Relaxed surfaces of GeHfAs (P4/nmm)

Miller indices refer to the conventional cell with roughly a = 3.7 Å, c = 8.0 Å. A slab's termination, or an adsorbate's site, needn't be the most stable one. Unless it was free, the lattice is the bulk crystal's, which may come from another functional.

A (001) slab (4 As, 4 Ge and 4 Hf atoms), relaxed in r2SCAN:
12
Lattice="3.657 0 0 0 3.657 0 0 0 29.6182" pbc="T T F"
As 2.743 2.743 7.602
Hf 0.914 0.914 8.452
Ge 2.743 0.914 10.689
Ge 0.914 2.743 10.689
Hf 2.743 2.743 12.904
As 0.914 0.914 13.825
As 2.743 2.743 15.793
Hf 0.914 0.914 16.714
Ge 2.743 0.914 18.929
Ge 0.914 2.743 18.929
Hf 2.743 2.743 21.167
As 0.914 0.914 22.016
